Relaxed structures from a DFT study of the reaction O-H* + O-Hf(NMe2)3* → (O)2Hf(NMe2)2* + HNMe2 (later ligand exchange; following O-H* + Hf(NMe2)4 → O-Hf(NMe2)3* + HNMe2; the grafted Hf is bonded to one O and one OH of the surface) on amorphous HfO2 with 6.7 OH per nm²

They can include metastable forms and reference structures, such as a clean host or a free molecule. Learned potentials proposed many of the starting structures, and made any amorphous part.

A slab (C4H24Hf29N2O63), relaxed in r2SCAN+rVV10 with the first 49 atoms held:
122
Lattice="11.0452 0 0 -0.3012 10.8186 0 0 0 30" pbc="T T F"
H 3.936 6.808 6
O 4.146 7.474 6.655
H 0.503 1.544 7.021
H 2.618 3.776 7.006
O 1.034 0.885 7.479
O 1.971 3.436 7.627
H 6.892 8.544 7.691
O 1.544 9.102 7.87
O 9.528 8.735 8.066
Hf 3.057 7.979 8.209
H 4.377 10.627 8.22
O 2.018 6.307 8.3
O 4.565 9.685 8.312
O 6.901 8.256 8.61
Hf -0.088 9.996 8.558
O 10.165 4.413 8.75
Hf 2.333 1.742 8.914
O 4.261 1.958 8.916
Hf 1.026 4.792 8.981
H 6.879 6.044 8.958
O 9.872 0.572 9.287
O 6.962 5.309 9.578
O 7.57 2.533 9.751
Hf 8.725 8.243 9.782
O 1.72 0.124 9.932
Hf 5.617 9.168 10.042
O 1.548 3.061 10.13
Hf 8.717 4.309 10.109
O 3.958 7.954 10.117
Hf 5.618 2.347 10.356
O 9.403 6.454 10.39
O 10.53 9.066 10.431
O 5.564 0.263 10.567
Hf 8.797 1.012 10.78
O 7.66 9.826 10.836
O 0.983 5.385 10.872
O 5.046 4.194 10.951
O 6.887 7.56 10.973
O 9.74 2.813 11.216
Hf 6.206 5.764 11.69
O 1.466 8.172 11.661
Hf 0.732 10.249 11.7
Hf -0.152 6.857 11.828
Hf 0.517 3.438 11.92
O 7.726 4.499 11.956
O 4.279 2.08 12.061
O 6.846 1.814 12.203
Hf 3.387 7.977 12.179
O 5.192 9.052 12.168
O 9.956 0.183 12.258
O 4.171 6.114 12.339
O 0.986 1.499 12.352
O 2.764 10.182 12.542
Hf 5.186 0.305 12.626
O 10.307 5.037 12.615
Hf 4.04 3.98 12.764
O 9.405 8.088 12.773
Hf 7.391 8.672 12.75
O 2.093 3.953 13.217
O 6.746 6.871 13.453
O 6.719 10.458 13.459
Hf 7.427 3.175 13.627
O 5.732 4.249 13.666
O 0.411 9.904 13.704
O 0.405 6.877 13.929
Hf 10.764 1.075 13.986
O 3.017 8.084 14.231
O 8.842 1.763 14.254
O -0.064 3.155 14.274
O 4.153 10.775 14.514
Hf 10.24 5.166 14.605
Hf 10.132 8.591 14.741
Hf 2.19 10.066 14.725
O 8.274 4.722 14.81
O 7.966 8.77 14.844
Hf 7.921 0.146 15.106
O 1.553 1.193 15.072
O 6.521 1.852 15.07
O 3.894 2.712 15.147
Hf 1.845 3.293 15.186
O 3.251 5.243 15.269
H 4.871 8.098 15.305
Hf 7.386 6.656 15.408
Hf 1.935 6.821 15.426
O 9.626 10.545 15.388
O 9.46 6.836 15.599
O 0.946 8.651 15.833
O 0.775 5.063 15.862
Hf 4.92 1.15 16.028
O 5.586 8.07 15.964
O 5.984 5.487 16.256
H 5.912 9.608 16.424
Hf 4.467 4.291 16.557
O 6.169 10.568 16.569
O 3.032 10.614 16.714
O 3.086 7.482 17.078
O 2.471 3.364 17.194
H 2.662 0.07 17.348
H 2.843 8.394 17.293
O 5.192 2.507 17.598
N 7.407 7.128 17.683
H 7.753 9.213 17.659
H 1.99 3.949 17.786
Hf 5.134 7.035 17.771
H 9.212 8.224 17.853
H 7.517 5.041 18.065
H 9.074 5.891 18.147
C 8.148 8.309 18.119
O 4.309 5.325 18.229
C 8.001 5.97 18.373
H 5.019 2.562 18.541
H 6.047 9.91 18.955
H 8.093 8.437 19.208
N 4.91 8.202 19.432
H 7.903 6.068 19.463
C 5.413 9.52 19.751
H 4.581 10.231 19.889
H 3.626 6.742 20.247
C 4.016 7.733 20.482
H 3.161 8.416 20.606
H 5.992 9.523 20.687
H 4.532 7.678 21.452

A slab (C4H24Hf29N2O63), relaxed in r2SCAN+rVV10 with the first 49 atoms held:
122
Lattice="11.0452 0 0 -0.3012 10.8186 0 0 0 30" pbc="T T F"
H 3.936 6.808 6
O 4.147 7.473 6.655
H 0.503 1.544 7.021
H 2.618 3.776 7.005
O 1.034 0.885 7.479
O 1.971 3.436 7.627
H 6.892 8.544 7.691
O 1.544 9.102 7.87
O 9.528 8.735 8.066
Hf 3.057 7.979 8.209
H 4.377 10.627 8.22
O 2.018 6.307 8.3
O 4.565 9.685 8.312
O 6.901 8.257 8.61
Hf -0.088 9.996 8.559
O 10.165 4.413 8.75
Hf 2.333 1.742 8.914
O 4.261 1.958 8.916
Hf 1.026 4.792 8.981
H 6.879 6.044 8.958
O 9.872 0.572 9.287
O 6.962 5.309 9.578
O 7.571 2.533 9.751
Hf 8.725 8.243 9.782
O 1.72 0.124 9.932
Hf 5.617 9.168 10.042
O 1.548 3.061 10.13
Hf 8.717 4.309 10.109
O 3.958 7.954 10.117
Hf 5.618 2.347 10.356
O 9.403 6.454 10.389
O 10.53 9.066 10.431
O 5.564 0.263 10.567
Hf 8.797 1.012 10.78
O 7.66 9.826 10.836
O 0.983 5.385 10.872
O 5.046 4.194 10.951
O 6.887 7.56 10.973
O 9.74 2.813 11.216
Hf 6.206 5.764 11.69
O 1.466 8.172 11.661
Hf 0.733 10.249 11.7
Hf -0.152 6.857 11.828
Hf 0.517 3.438 11.92
O 7.726 4.499 11.956
O 4.279 2.079 12.061
O 6.846 1.814 12.203
Hf 3.387 7.977 12.179
O 5.192 9.052 12.168
O 9.95 0.158 12.269
O 0.971 1.469 12.335
O 4.168 6.111 12.325
Hf 5.163 0.304 12.631
O 10.302 5.03 12.603
O 2.795 10.164 12.558
Hf 7.392 8.678 12.75
Hf 4.017 4.019 12.769
O 9.408 8.087 12.789
O 2.088 3.797 13.135
O 6.732 6.879 13.464
O 6.705 10.447 13.485
Hf 7.48 3.145 13.61
O 5.763 4.245 13.627
O 0.456 9.899 13.723
O 0.407 6.871 13.907
Hf 10.795 1.059 13.987
O 8.871 1.747 14.243
O -0.068 3.158 14.262
O 3.114 8.091 14.268
O 4.45 0.12 14.528
Hf 10.248 5.184 14.589
Hf 10.19 8.579 14.744
O 8.274 4.754 14.787
Hf 2.251 10.074 14.756
H 5.755 4.938 14.913
O 3.202 5.075 14.924
O 7.973 8.75 14.862
Hf 7.936 0.147 15.113
O 1.587 1.199 15.063
O 6.58 1.876 15.103
Hf 1.85 3.309 15.144
O 3.886 2.78 15.349
Hf 7.421 6.708 15.414
Hf 2.044 6.77 15.432
H 4.908 8.099 15.409
O 9.644 10.523 15.386
O 9.475 6.846 15.62
O 0.78 5.081 15.836
O 1.033 8.593 15.837
O 5.85 5.325 15.861
Hf 4.961 1.263 16.1
O 5.615 8.053 16.078
H 5.952 9.676 16.524
O 6.234 10.623 16.63
O 3.167 10.579 16.703
Hf 4.167 4.498 16.764
O 3.309 6.577 17
O 2.3 3.586 17.254
H 2.619 10.54 17.492
O 5.043 2.676 17.644
H 1.626 4.168 17.624
N 7.349 6.914 17.674
H 7.545 4.814 17.807
H 7.594 9.019 17.835
Hf 5.105 7.105 17.926
H 9.104 8.097 17.921
H 9.06 5.721 18.058
C 7.978 5.713 18.247
C 8.043 8.096 18.208
O 4.996 5.256 18.436
H 5.472 2.905 18.472
H 5.392 10.092 18.806
H 7.823 5.661 19.332
H 7.995 8.12 19.304
N 4.779 8.232 19.578
C 4.973 9.659 19.717
H 4.027 10.179 19.933
H 5.663 9.891 20.543
H 4.114 6.571 20.682
C 4.239 7.648 20.795
H 3.261 8.082 21.047
H 4.907 7.826 21.651
